Relaxed surfaces of CuAlP2S6 (P-3)

Miller indices refer to the conventional cell with roughly a = 5.8 Å, c = 12.5 Å. A slab's termination, or an adsorbate's site, needn't be the most stable one. Unless it was free, the lattice is the bulk crystal's, which may come from another functional.

A (0001) slab (2 Al, 2 Cu, 4 P and 12 S atoms), relaxed in r2SCAN+rVV10:
20
Lattice="5.8902 0 0 -2.9451 5.101 0 0 0 23.5921" pbc="T T F"
S -0.783 1.599 6.939
S 1.952 3.624 6.939
S -1.169 4.979 6.939
Cu 2.945 1.7 7.327
P 0 3.401 7.504
Al 0 0 8.725
P 0 3.401 9.686
S 0.926 1.666 10.155
S -1.965 3.466 10.155
S 1.039 5.07 10.155
S 1.906 0.031 13.437
S 4.91 1.635 13.437
S 2.019 3.435 13.437
P 2.945 1.7 13.907
Al 0 0 14.867
P 2.945 1.7 16.088
Cu 0 3.401 16.265
S 4.114 0.122 16.653
S 0.993 1.477 16.653
S 3.728 3.502 16.653

A (0001) slab (2 Al, 2 Cu, 4 P and 12 S atoms), relaxed in r2SCAN+rVV10:
20
Lattice="5.8902 0 0 -2.9451 5.101 0 0 0 23.5774" pbc="T T F"
S 1.904 0.035 6.922
S 4.908 1.631 6.922
S 2.023 3.435 6.922
P 2.945 1.7 7.394
Al 0 0 8.347
P 2.945 1.7 9.574
Cu 0 3.401 9.829
S 4.118 0.126 10.144
S 0.995 1.471 10.144
S 3.722 3.504 10.144
S -0.777 1.597 13.434
S 1.95 3.63 13.434
S -1.173 4.975 13.434
Cu 2.945 1.7 13.748
P 0 3.401 14.003
Al 0 0 15.23
P 0 3.401 16.183
S 0.922 1.666 16.656
S -1.963 3.47 16.656
S 1.041 5.066 16.656

A (0001) slab (4 Al, 4 Cu, 8 P and 24 S atoms), relaxed in r2SCAN+rVV10 with the first 20 atoms held:
40
Lattice="5.8902 0 0 -2.9451 5.101 0 0 0 36.1228" pbc="T T F"
S -0.769 1.603 13.335
S 1.942 3.634 13.335
S -1.173 4.966 13.335
Cu 2.945 1.7 13.806
P 0 3.401 13.889
Al 0 0 15.092
P 0 3.401 16.049
S 0.926 1.669 16.507
S -1.963 3.464 16.507
S 1.037 5.068 16.507
S 1.909 0.033 19.615
S 4.908 1.637 19.615
S 2.019 3.432 19.615
P 2.945 1.7 20.074
Al 0 0 21.031
P 2.945 1.7 22.234
Cu 0 3.401 22.317
S 4.118 0.135 22.787
S 1.003 1.467 22.787
S 3.714 3.498 22.787
S 1.904 0.035 6.83
S 4.908 1.631 6.83
S 2.024 3.435 6.83
P 2.945 1.7 7.304
Al 0 0 8.254
P 2.945 1.7 9.484
Cu 0 3.401 9.736
S 4.118 0.126 10.052
S 0.995 1.471 10.052
S 3.722 3.504 10.052
S -0.777 1.597 26.07
S 1.95 3.63 26.07
S -1.173 4.975 26.07
Cu 2.945 1.7 26.387
P 0 3.401 26.638
Al 0 0 27.869
P 0 3.401 28.819
S 0.921 1.666 29.293
S -1.963 3.47 29.293
S 1.042 5.066 29.293
